Relaxed crystal structures

CdTe (Fm-3m), relaxed in r2SCAN:
{"group": "Fm-3m", "cell": {"a": 6.083}, "sites": [["Cd", "4a", 0, 0, 0], ["Te", "4b", 0.5, 0.5, 0.5]]}

Rh2CdTe (Fm-3m), relaxed in r2SCAN:
{"group": "Fm-3m", "cell": {"a": 6.48}, "sites": [["Cd", "4a", 0, 0, 0], ["Te", "4b", 0.5, 0.5, 0.5], ["Rh", "8c", 0.25, 0.25, 0.25]]}

Rh2CdSn (Fm-3m), relaxed in r2SCAN:
{"group": "Fm-3m", "cell": {"a": 6.391}, "sites": [["Cd", "4a", 0, 0, 0], ["Sn", "4b", 0.5, 0.5, 0.5], ["Rh", "8c", 0.25, 0.25, 0.25]]}

Ru2CdTe (Fm-3m), relaxed in r2SCAN:
{"group": "Fm-3m", "cell": {"a": 6.414}, "sites": [["Cd", "4a", 0, 0, 0], ["Te", "4b", 0.5, 0.5, 0.5], ["Ru", "8c", 0.25, 0.25, 0.25]]}

Pd2CdTe (I4/mmm), relaxed in r2SCAN:
{"group": "I4/mmm", "cell": {"a": 4.464, "c": 7.424}, "sites": [["Cd", "2a", 0, 0, 0], ["Te", "2b", 0, 0, 0.5], ["Pd", "4d", 0, 0.5, 0.25]]}

YCdTe (P4/nmm), relaxed in r2SCAN:
{"group": "P4/nmm", "origin": 2, "cell": {"a": 4.294, "c": 9.03}, "sites": [["Cd", "2a", 0.75, 0.25, 0], ["Y", "2c", 0.25, 0.25, 0.3003], ["Te", "2c", 0.25, 0.25, 0.6521]]}
